Relaxed structures from a DFT study of interstitial Sc in Si (Fd-3m)

They can include metastable forms and reference structures, such as a clean host or a free molecule. Learned potentials proposed many of the starting structures, and made any amorphous part.

A periodic cell (ScSi256, net moment 1 μB), relaxed in HSE06:
257
Lattice="-10.8781 10.8781 10.8781 10.8781 -10.8781 10.8781 10.8781 10.8781 -10.8781" pbc="T T T"
Si 9.513 9.52 -9.509
Si 10.876 8.157 -8.157
Si 8.155 10.882 -8.153
Si 9.518 6.799 -6.797
Si 6.799 9.517 -6.797
Si 12.236 9.517 -6.799
Si 5.44 5.441 -5.439
Si 10.877 5.44 -5.438
Si 8.159 8.158 -5.438
Si 13.595 8.156 -5.439
Si 5.443 10.873 -5.435
Si 10.875 10.876 -5.439
Si 4.081 4.083 -4.081
Si 9.518 4.081 -4.079
Si 14.954 4.082 -4.078
Si 6.8 6.799 -4.079
Si 12.236 6.799 -4.079
Si 4.081 9.515 -4.077
Si 9.518 9.517 -4.079
Si 6.802 12.235 -4.078
Si 4.089 14.954 -4.075
Si 5.443 2.724 -2.723
Si 10.875 2.721 -2.719
Si 16.312 2.725 -2.717
Si 8.159 5.439 -2.72
Si 13.595 5.441 -2.719
Si 5.44 8.156 -2.719
Si 10.877 8.157 -2.72
Si 2.723 10.872 -2.717
Si 8.161 10.876 -2.719
Si 5.444 13.592 -2.717
Si 2.733 16.305 -2.707
Si 4.087 1.368 -1.359
Si 14.955 1.361 -1.359
Si 6.799 4.08 -1.362
Si 12.236 4.08 -1.36
Si 4.076 6.797 -1.363
Si 9.518 6.798 -1.362
Si 6.799 9.517 -1.36
Si 12.236 9.516 -1.362
Si 4.08 12.236 -1.359
Si 1.363 14.953 -1.356
Si -0.016 0.018 0.019
Si 16.314 0.002 0.002
Si 2.717 2.721 -0.001
Si 8.155 2.714 -0.006
Si 13.595 2.721 -0.001
Si 5.434 5.436 -0.006
Si 10.876 5.44 -0.002
Si 2.714 8.155 -0.005
Si 8.159 8.157 -0.002
Si 0.002 10.872 0.005
Si 5.44 10.876 -0.001
Si 2.722 13.595 0.002
Si 0.011 16.305 0.012
Si 9.513 4.076 1.35
Si 6.795 6.794 1.35
Si 4.087 -1.36 1.369
Si 14.956 -1.359 1.361
Si 1.36 1.368 1.369
Si 6.797 1.358 1.358
Si 12.238 1.351 1.351
Si 17.675 1.361 1.361
Si -1.362 4.082 1.362
Si 4.077 4.078 1.358
Si 14.965 4.079 1.352
Si 1.356 6.797 1.358
Si 12.24 6.803 1.35
Si -1.359 9.515 1.362
Si 4.07 9.519 1.351
Si 9.522 9.521 1.35
Si 1.36 12.236 1.361
Si 6.798 12.246 1.352
Si -1.356 14.954 1.369
Si 4.08 14.956 1.361
Si 1.361 17.672 1.369
Si 5.443 -2.723 2.725
Si 10.875 -2.719 2.721
Si 16.312 -2.718 2.725
Si 2.717 -0.002 2.721
Si 8.155 -0.006 2.715
Si 13.596 -0.002 2.721
Si -0.004 2.724 2.725
Si 5.436 2.717 2.717
Si 10.862 2.7 2.701
Si 16.318 2.721 2.721
Si -2.72 5.441 2.721
Si 2.713 5.436 2.715
Si 8.146 5.427 2.706
Si 13.615 5.453 2.702
Si 5.42 8.143 2.701
Si 0 8.156 2.721
Si 10.89 8.171 2.706
Si -2.717 10.872 2.725
Si 2.718 10.876 2.721
Si 8.172 10.895 2.702
Si 0.002 13.593 2.725
Si 5.44 13.599 2.721
Si -2.719 16.318 2.721
Si 2.723 16.314 2.725
Si 12.296 4.017 4.021
Si 9.519 6.8 4.012
Si 6.737 9.577 4.021
Si 4.081 -4.081 4.083
Si 9.518 -4.08 4.081
Si 14.954 -4.078 4.083
Si 6.799 -1.362 4.081
Si 12.236 -1.36 4.081
Si -1.362 1.362 4.083
Si 4.077 1.358 4.079
Si 9.513 1.351 4.078
Si 14.966 1.351 4.079
Si -4.079 4.08 4.081
Si 1.357 4.08 4.081
Si 6.794 4.075 4.075
Si -1.36 6.799 4.081
Si 4.07 6.794 4.078
Si -4.078 9.516 4.081
Si 1.359 9.517 4.081
Si -1.359 12.235 4.083
Si 4.07 12.246 4.079
Si -4.079 14.958 4.08
Si 1.358 14.958 4.082
Si 5.44 -5.44 5.442
Si 10.877 -5.438 5.44
Si 8.159 -2.721 5.44
Si 13.595 -2.719 5.442
Si 5.434 -0.006 5.437
Si 10.876 -0.001 5.44
Si -2.72 2.721 5.442
Si 2.713 2.715 5.437
Si 8.146 2.707 5.428
Si -5.438 5.44 5.44
Si -0.001 5.44 5.44
Si 5.427 5.427 5.428
Si 10.963 5.356 5.354
Si -2.719 8.157 5.44
Si 2.718 8.157 5.44
Si 8.076 8.244 5.354
Si -5.434 10.883 5.437
Si 0 10.876 5.442
Si -2.718 13.599 5.439
Si 2.714 13.602 5.443
Si 13.616 2.7 5.454
Si 5.42 10.897 5.454
Si 9.518 -6.797 6.799
Si 6.8 -4.08 6.799
Si 12.236 -4.08 6.799
Si 4.076 -1.363 6.797
Si 9.518 -1.362 6.799
Si 1.356 1.357 6.797
Si 6.796 1.35 6.795
Si 12.239 1.351 6.804
Si 9.516 4.017 6.801
Si -1.36 4.081 6.799
Si 4.069 4.076 6.795
Si -4.078 6.798 6.799
Si 1.357 6.799 6.799
Si 6.736 6.797 6.801
Sc 9.519 6.8 6.797
Si 12.304 6.8 6.798
Si -6.79 9.521 6.795
Si -1.36 9.517 6.799
Si 4.07 9.52 6.804
Si 9.519 9.585 6.798
Si -4.077 12.24 6.797
Si 1.356 12.24 6.801
Si 6.795 12.248 6.804
Si 5.419 2.7 8.145
Si -8.142 10.895 8.145
Si 10.876 -8.157 8.158
Si 8.158 -5.438 8.158
Si 13.595 -5.44 8.156
Si 5.44 -2.719 8.156
Si 10.877 -2.721 8.158
Si 2.714 -0.006 8.155
Si 8.159 -0.002 8.158
Si 0 2.721 8.156
Si 10.889 2.707 8.171
Si -2.719 5.439 8.158
Si 2.717 5.44 8.158
Si 8.071 5.352 8.246
Si -5.438 8.157 8.158
Si -0.001 8.158 8.158
Si 5.427 8.17 8.171
Si 10.963 8.244 8.241
Si -2.72 10.876 8.156
Si 2.713 10.882 8.161
Si 8.146 10.892 8.171
Si 9.513 -9.509 9.521
Si 6.799 -6.797 9.518
Si 12.236 -6.799 9.517
Si 4.081 -4.078 9.515
Si 9.518 -4.08 9.517
Si 6.799 -1.36 9.517
Si 12.236 -1.362 9.517
Si -1.359 1.362 9.515
Si 4.069 1.35 9.519
Si 9.522 1.35 9.521
Si -4.078 4.08 9.518
Si 1.359 4.08 9.517
Si -6.789 6.794 9.521
Si -1.36 6.799 9.517
Si 4.069 6.803 9.521
Si -4.079 9.517 9.517
Si 1.357 9.517 9.517
Si 6.794 9.522 9.522
Si -1.362 12.235 9.515
Si 6.737 4.017 9.58
Si 9.516 6.797 9.581
Si -9.46 9.577 9.58
Si 8.155 -8.153 10.883
Si 5.443 -5.436 10.874
Si 10.875 -5.44 10.877
Si 2.724 -2.718 10.872
Si 8.161 -2.719 10.877
Si 0.002 0.005 10.872
Si 5.44 -0.002 10.877
Si -2.717 2.724 10.874
Si 2.717 2.721 10.877
Si 8.172 2.7 10.898
Si -5.434 5.436 10.883
Si 0 5.441 10.877
Si 5.419 5.453 10.898
Si -8.141 8.143 10.897
Si -2.72 8.156 10.877
Si 2.713 8.161 10.883
Si 8.146 8.17 10.89
Si -5.438 10.876 10.877
Si -0.004 10.873 10.873
Si 6.802 -4.078 12.235
Si 4.08 -1.359 12.237
Si 1.36 1.361 12.237
Si 6.797 1.35 12.247
Si -1.359 4.082 12.235
Si 4.069 4.078 12.247
Si -4.077 6.797 12.241
Si 1.356 6.8 12.241
Si 6.796 6.803 12.247
Si -1.362 9.515 12.236
Si 5.444 -2.718 13.593
Si 2.721 0.002 13.595
Si 0.002 2.725 13.593
Si 5.44 2.721 13.599
Si -2.718 5.439 13.599
Si 2.713 5.442 13.603
Si 4.088 -4.075 14.955
Si 1.363 -1.356 14.954
Si -1.356 1.369 14.955
Si 4.08 1.361 14.957
Si -4.079 4.079 14.959
Si 1.357 4.081 14.959
Si 2.733 -2.707 16.304
Si 0.012 0.014 16.304
Si -2.719 2.721 16.318
Si 2.724 2.725 16.315
Si 1.362 1.369 17.673

A periodic cell (ScSi256, net moment 3 μB), relaxed in HSE06:
257
Lattice="-10.8781 10.8781 10.8781 10.8781 -10.8781 10.8781 10.8781 10.8781 -10.8781" pbc="T T T"
Si 12.237 9.453 -6.799
Si 9.453 12.238 -6.799
Si 8.14 8.14 -5.453
Si 10.793 10.793 -5.354
Si 9.519 4.079 -4.08
Si 6.789 6.79 -4.078
Si 12.242 6.789 -4.076
Si 4.078 9.519 -4.08
Si 6.789 12.242 -4.076
Si 9.458 9.459 -4.02
Si 10.88 2.719 -2.721
Si 8.159 5.437 -2.721
Si 13.599 5.433 -2.715
Si 10.892 8.14 -2.701
Si 5.437 8.159 -2.721
Si 2.719 10.88 -2.721
Si 8.14 10.892 -2.701
Si 5.433 13.599 -2.715
Si 9.521 1.361 -1.362
Si 6.799 4.08 -1.361
Si 12.239 4.076 -1.357
Si 17.668 4.08 -1.368
Si 4.079 6.8 -1.361
Si 9.517 6.79 -1.351
Si 1.361 9.521 -1.362
Si 6.789 9.517 -1.351
Si 4.075 12.239 -1.357
Si 4.079 17.668 -1.368
Si 10.877 0.002 0.002
Si 2.731 2.731 -0.013
Si 8.164 2.721 -0.005
Si 13.597 2.717 0.002
Si 19.018 2.705 -0.018
Si 5.441 5.441 -0.002
Si 10.881 5.434 0.005
Si 16.315 5.437 0.001
Si 2.721 8.164 -0.005
Si 8.159 8.159 0.002
Si 13.599 8.153 0.006
Si 0.002 10.877 0.002
Si 5.433 10.881 0.005
Si 2.716 13.598 0.002
Si 8.153 13.599 0.006
Si 5.437 16.315 0.001
Si 2.705 19.018 -0.018
Si 1.359 1.359 1.295
Si 9.518 -1.359 1.361
Si 14.955 -1.359 1.361
Si 6.808 1.364 1.357
Si 12.237 1.359 1.362
Si 17.667 1.355 1.357
Si 4.082 4.082 1.357
Si 9.52 4.078 1.361
Si 14.957 4.078 1.361
Si 1.364 6.808 1.357
Si 6.799 6.8 1.359
Si 12.239 6.796 1.363
Si -1.359 9.518 1.361
Si 4.077 9.52 1.361
Si 9.519 9.519 1.36
Si 1.359 12.238 1.362
Si 6.796 12.239 1.363
Si -1.359 14.955 1.361
Si 4.078 14.957 1.361
Si 1.355 17.667 1.357
Si 2.803 -0.085 2.635
Si -0.085 2.804 2.635
Si 10.877 -2.718 2.722
Si 8.159 0.001 2.721
Si 13.596 0 2.721
Si 19.023 -0.012 2.708
Si 5.452 2.731 2.708
Si 10.878 2.718 2.721
Si 16.315 2.718 2.721
Si 8.164 5.443 2.718
Si 13.597 5.437 2.722
Si 2.731 5.452 2.708
Si 0 8.16 2.721
Si 5.443 8.164 2.718
Si 10.88 8.16 2.719
Si -2.718 10.877 2.722
Si 2.718 10.879 2.721
Si 8.16 10.88 2.719
Si 0 13.597 2.721
Si 5.437 13.598 2.722
Si 2.718 16.315 2.721
Si -0.012 19.023 2.708
Si 9.521 -4.082 4.081
Si 6.808 -1.363 4.084
Si 12.237 -1.359 4.079
Si 17.667 -1.363 4.075
Sc 1.359 1.359 4.079
Si 4.143 1.359 4.08
Si 9.519 1.359 4.08
Si 14.955 1.359 4.08
Si 1.359 4.144 4.08
Si 6.808 4.082 4.075
Si 12.237 4.077 4.079
Si 17.667 4.082 4.084
Si -1.363 6.808 4.084
Si 4.081 6.808 4.075
Si 9.521 6.801 4.078
Si -4.082 9.521 4.081
Si 1.359 9.52 4.079
Si 6.801 9.521 4.078
Si -1.359 12.238 4.08
Si 4.077 12.238 4.08
Si 1.359 14.955 4.079
Si -1.363 17.667 4.075
Si 4.081 17.667 4.084
Si 10.88 -5.441 5.44
Si 8.164 -2.725 5.441
Si 13.597 -2.718 5.437
Si 10.878 0 5.438
Si 16.315 0.001 5.438
Si 8.159 2.718 5.438
Si 13.596 2.718 5.438
Si 10.877 5.437 5.437
Si 5.457 5.457 5.425
Si -2.725 8.164 5.441
Si 2.718 8.16 5.438
Si 8.163 8.163 5.436
Si -5.441 10.88 5.44
Si 0 10.879 5.438
Si 5.437 10.877 5.437
Si -2.718 13.598 5.437
Si 2.718 13.597 5.438
Si 0 16.315 5.438
Si 2.731 -2.733 5.451
Si 5.452 -0.012 5.451
Si -2.733 2.731 5.451
Si 2.803 2.804 5.524
Si -0.012 5.452 5.451
Si 9.519 -6.8 6.799
Si 6.799 -4.081 6.8
Si 12.239 -4.077 6.796
Si 4.082 -1.364 6.802
Si 9.52 -1.359 6.798
Si 6.808 1.355 6.802
Si 12.237 1.359 6.797
Si -1.364 4.082 6.802
Si 9.518 4.078 6.798
Si 14.955 4.078 6.798
Si -4.081 6.8 6.8
Si 1.355 6.808 6.802
Si 6.807 6.807 6.8
Si 12.236 6.796 6.796
Si -6.801 9.519 6.799
Si -1.359 9.52 6.798
Si 4.078 9.518 6.798
Si 9.519 9.519 6.797
Si -4.077 12.239 6.796
Si 1.359 12.238 6.797
Si 6.796 12.236 6.796
Si 4.077 14.955 6.798
Si 1.359 1.359 6.864
Si 4.138 4.138 6.858
Si 8.159 -5.441 8.157
Si 13.599 -5.435 8.153
Si 5.44 -2.722 8.161
Si 10.881 -2.715 8.154
Si 2.731 -0.012 8.172
Si 8.164 -0.003 8.164
Si -0.012 2.731 8.172
Si 5.457 2.705 8.177
Si 10.877 2.717 8.157
Si -2.722 5.441 8.161
Si 8.16 5.438 8.158
Si 13.594 5.434 8.154
Si 2.705 5.457 8.177
Si -5.441 8.159 8.157
Si -0.003 8.164 8.164
Si 5.437 8.16 8.158
Si 10.875 8.153 8.153
Si -2.715 10.881 8.154
Si 2.716 10.877 8.157
Si 8.153 10.876 8.153
Si -5.435 13.599 8.153
Si 5.433 13.594 8.154
Si 12.242 -6.796 9.509
Si 4.079 -4.081 9.52
Si 9.517 -4.071 9.51
Si 1.364 -1.363 9.528
Si 6.799 -1.361 9.52
Si -1.363 1.364 9.528
Si 4.081 1.355 9.528
Si 9.521 1.358 9.521
Si -4.081 4.08 9.52
Si 1.355 4.082 9.528
Si 6.807 4.08 9.527
Si 12.236 4.076 9.516
Si -1.361 6.8 9.52
Si 4.079 6.807 9.527
Si 9.517 6.797 9.517
Si -4.071 9.517 9.51
Si 1.358 9.521 9.521
Si 6.797 9.517 9.517
Si 12.233 9.515 9.509
Si -6.797 12.242 9.509
Si 4.075 12.236 9.516
Si 9.515 12.233 9.509
Si 10.892 -5.421 10.86
Si 8.159 -2.718 10.88
Si 0 0.001 10.88
Si 5.443 -0.002 10.884
Si 2.718 2.718 10.88
Si 8.163 2.716 10.883
Si -0.003 5.443 10.884
Si 5.437 5.438 10.88
Si 10.875 5.433 10.874
Si -2.719 8.159 10.88
Si 2.716 8.163 10.883
Si 8.156 8.156 10.876
Si -5.421 10.892 10.86
Si 5.433 10.876 10.874
Si 10.866 10.866 10.865
Si 9.458 -6.74 12.179
Si 6.789 -4.071 12.238
Si 4.077 -1.359 12.24
Si 1.359 1.359 12.24
Si 6.801 1.358 12.242
Si -1.359 4.078 12.24
Si 4.078 4.078 12.238
Si -4.071 6.79 12.238
Si 1.358 6.801 12.242
Si 6.797 6.797 12.238
Si -6.74 9.459 12.179
Si 9.514 9.515 12.235
Si 8.14 -5.421 13.612
Si 5.433 -2.715 13.601
Si 2.718 0 13.599
Si 0 2.718 13.599
Si 5.437 2.717 13.598
Si -2.715 5.434 13.601
Si 2.716 5.437 13.598
Si 8.153 5.433 13.596
Si -5.421 8.14 13.612
Si 5.433 8.153 13.596
Si 4.075 -4.077 14.959
Si 1.359 -1.359 14.958
Si -1.359 1.359 14.958
Si 4.077 1.359 14.958
Si -4.077 4.076 14.959
Si 1.359 4.077 14.958
Si 6.796 4.076 14.956
Si 4.075 6.796 14.956
Si 5.433 -5.435 16.32
Si 2.716 -2.718 16.318
Si 0 0 16.317
Si -2.718 2.717 16.318
Si 2.718 2.718 16.317
Si -5.435 5.433 16.32
Si 5.433 5.434 16.314
Si 1.359 1.359 17.676
Si 4.077 4.078 17.675
Si 2.718 0.001 19.036
Si 0 2.718 19.036

A periodic cell (ScSi256, charge +3), relaxed in DD-r2SCAN (8.5% exact exchange):
257
Lattice="-10.8755 10.8755 10.8755 10.8755 -10.8755 10.8755 10.8755 10.8755 -10.8755" pbc="T T T"
Si 10.895 8.152 -8.151
Si 8.24 10.875 -8.156
Si 6.896 9.416 -6.697
Si 5.437 10.875 -5.352
Si 8.243 8.069 -5.349
Si 12.238 6.798 -4.079
Si 6.779 6.768 -4.049
Si 4.055 9.493 -4.049
Si 9.544 9.533 -4.049
Si 6.819 12.257 -4.049
Si 4.094 14.982 -4.049
Si 5.439 2.715 -2.717
Si 2.721 5.436 -2.717
Si 8.164 5.422 -2.703
Si 13.596 5.439 -2.719
Si 10.89 8.148 -2.703
Si 5.442 8.152 -2.697
Si 2.713 10.881 -2.697
Si 8.16 10.87 -2.697
Si 5.431 13.599 -2.697
Si 2.71 16.328 -2.703
Si 4.079 1.357 -1.359
Si 9.506 1.364 -1.364
Si 1.363 4.077 -1.357
Si 6.791 4.072 -1.353
Si 12.224 4.087 -1.368
Si 9.514 6.798 -1.354
Si 1.36 14.952 -1.354
Si 4.072 6.792 -1.35
Si 1.353 9.511 -1.35
Si 6.797 9.515 -1.344
Si 4.077 12.235 -1.344
Si 0.02 0.005 -0.004
Si 5.437 0 0
Si 2.726 2.721 -0.002
Si 8.152 2.716 0.004
Si 13.584 2.728 -0.008
Si 5.439 5.436 0.005
Si 10.873 5.439 0.004
Si 0.014 5.453 -0.007
Si 2.721 8.159 0.005
Si 8.158 8.154 0.009
Si -0.002 10.877 0.005
Si 5.437 10.875 0.01
Si 2.716 13.597 0.009
Si 8.153 13.591 0.005
Si 0 16.312 0.004
Si 12.205 1.382 1.338
Si 17.772 1.459 1.26
Si 14.93 4.107 1.338
Si -1.332 20.369 1.338
Si 4.082 -1.36 1.36
Si 9.501 -1.36 1.36
Si 1.373 1.36 1.36
Si 6.792 1.359 1.36
Si -1.332 4.107 1.377
Si 4.079 4.078 1.362
Si 9.506 4.084 1.356
Si 1.364 6.803 1.365
Si 6.794 6.797 1.362
Si 12.229 6.806 1.356
Si -1.36 9.518 1.362
Si 4.077 9.516 1.365
Si 9.515 9.518 1.362
Si 1.358 12.233 1.362
Si 6.796 12.235 1.365
Si -1.355 14.945 1.356
Si 4.079 14.954 1.362
Si 1.367 17.667 1.356
Si 5.437 -2.72 2.72
Si 2.727 0 2.72
Si 8.146 0 2.72
Si 13.509 0 2.72
Sc 16.312 0 2.72
Si 0.02 2.723 2.714
Si 5.437 2.719 2.72
Si 10.854 2.723 2.725
Si 16.312 2.803 2.72
Si 2.722 5.439 2.718
Si 8.152 5.439 2.722
Si -2.715 5.458 2.714
Si 13.589 5.458 2.725
Si 0 8.16 2.718
Si 5.437 8.156 2.72
Si 10.873 8.16 2.722
Si -2.719 10.875 2.72
Si 2.717 10.875 2.72
Si 8.156 10.875 2.72
Si 0 13.59 2.722
Si 5.437 13.595 2.72
Si -2.715 16.292 2.725
Si 2.722 16.312 2.722
Si 4.079 -4.079 4.078
Si 9.506 -4.084 4.084
Si 1.373 -1.36 4.08
Si 6.792 -1.36 4.079
Si 12.205 -1.382 4.102
Si -1.332 1.382 4.102
Si 4.082 1.359 4.079
Si 9.501 1.36 4.08
Si -4.057 4.107 4.102
Si 1.367 4.083 4.084
Si 6.794 4.078 4.078
Si 12.205 4.107 4.062
Si -1.355 6.806 4.084
Si 4.079 6.797 4.078
Si 9.509 6.803 4.074
Si -4.079 9.52 4.079
Si 1.358 9.518 4.077
Si 6.796 9.516 4.075
Si -1.36 12.233 4.078
Si 4.077 12.235 4.075
Si 9.515 12.233 4.077
Si -4.079 14.939 4.08
Si 1.364 14.948 4.074
Si 6.795 14.954 4.077
Si -1.332 17.644 4.062
Si 14.853 1.459 4.179
Si 5.439 -5.437 5.435
Si 2.726 -2.722 5.441
Si 8.152 -2.716 5.436
Si 13.584 -2.729 5.448
Si 0.02 -0.006 5.443
Si 5.437 0 5.439
Si 10.854 0.005 5.443
Si -2.711 2.728 5.448
Si 2.722 2.716 5.436
Si 8.148 2.721 5.441
Si 0 5.439 5.436
Si 5.435 5.436 5.435
Si -5.444 5.458 5.443
Si 10.859 5.453 5.447
Si -2.723 8.16 5.436
Si 2.715 8.154 5.431
Si 8.153 8.159 5.435
Si -5.439 10.875 5.439
Si -0.002 10.873 5.435
Si 5.437 10.875 5.429
Si -2.718 13.586 5.441
Si 2.721 13.591 5.435
Si -5.434 16.292 5.443
Si 0.014 16.298 5.447
Si 13.505 2.807 5.527
Si 6.791 -4.073 6.792
Si 12.224 -4.088 6.808
Si 4.079 -1.358 6.798
Si 9.506 -1.364 6.804
Si 12.205 1.342 6.827
Si 1.367 1.364 6.803
Si 6.794 1.358 6.798
Si -1.351 4.087 6.808
Si 4.083 4.072 6.792
Si 9.511 4.077 6.797
Si -4.075 6.806 6.803
Si 1.36 6.798 6.794
Si 6.801 6.792 6.79
Si 12.235 6.801 6.797
Si -6.796 9.518 6.798
Si -1.366 9.521 6.792
Si 4.077 9.515 6.784
Si 9.521 9.511 6.789
Si -4.081 12.233 6.798
Si 1.353 12.239 6.79
Si 6.797 12.235 6.784
Si -6.803 14.945 6.804
Si -1.362 14.949 6.797
Si 4.073 14.959 6.79
Si 8.164 -5.423 8.142
Si 2.71 5.422 8.142
Si -0.016 8.148 8.142
Si 5.431 8.152 8.137
Si 2.713 10.87 8.137
Si 8.16 10.881 8.137
Si 5.442 13.599 8.137
Si 5.439 -2.715 8.156
Si 10.873 -2.716 8.159
Si 2.722 -0.002 8.159
Si 8.152 0.002 8.159
Si 0 2.716 8.159
Si 5.435 2.715 8.156
Si 10.859 2.727 8.173
Si -2.723 5.439 8.159
Si 8.153 5.436 8.156
Si -5.441 8.16 8.159
Si 10.876 8.159 8.156
Si -8.154 10.877 8.156
Si -2.724 10.873 8.156
Si -0.002 13.591 8.156
Si 6.779 -6.769 9.488
Si 4.072 -4.07 9.512
Si 9.514 -4.074 9.518
Si 1.364 -1.354 9.523
Si 6.794 -1.358 9.517
Si -1.355 1.364 9.526
Si 4.079 1.357 9.517
Si 9.509 1.354 9.523
Si -4.075 4.083 9.526
Si 1.36 4.074 9.518
Si 6.801 4.069 9.512
Si -6.793 6.803 9.523
Si -1.365 6.798 9.518
Si 4.095 6.768 9.488
Si 9.525 6.787 9.508
Si -9.508 9.511 9.512
Si -4.081 9.518 9.517
Si 1.33 9.533 9.488
Si 6.819 9.493 9.488
Si 4.055 12.257 9.488
Si 8.244 -8.069 10.788
Si 2.63 8.068 10.788
Si 5.437 10.875 10.792
Si 5.442 -5.417 10.872
Si 2.721 -2.715 10.879
Si 8.158 -2.711 10.874
Si 0 -0.002 10.88
Si 5.437 0 10.876
Si 2.715 2.711 10.874
Si 8.153 2.715 10.879
Si -5.441 5.439 10.88
Si -0.016 5.422 10.868
Si 5.431 5.417 10.872
Si 8.165 8.147 10.867
Si -8.154 8.159 10.879
Si -2.728 8.154 10.874
Si -0.022 10.87 10.872
Si 3.977 9.416 12.136
Si 6.797 -4.064 12.235
Si 4.077 -1.355 12.236
Si 1.358 1.357 12.238
Si 6.796 1.355 12.236
Si -1.366 4.072 12.241
Si 4.077 4.064 12.235
Si -4.081 6.797 12.237
Si 6.819 6.768 12.213
Si 1.33 6.768 12.253
Si 5.437 -2.71 13.595
Si 2.717 0 13.595
Si -0.002 2.715 13.593
Si 5.437 2.709 13.595
Si -2.724 5.436 13.593
Si 2.713 5.417 13.59
Si 5.437 8.072 13.595
Si -0.022 8.152 13.59
Si 4.077 -4.064 14.955
Si 1.358 -1.358 14.953
Si 4.077 1.355 14.955
Si 1.353 4.069 14.959
Si 4.055 6.768 14.977
Si 2.716 -2.711 16.317
Si 0 0.002 16.311
Si -2.717 2.721 16.306
Si 2.721 2.715 16.311
Si -0.002 5.436 16.311
Si 1.364 1.354 17.668
Si -1.362 4.077 17.669
Si 0.014 2.727 19.018
Si -1.332 1.342 20.364
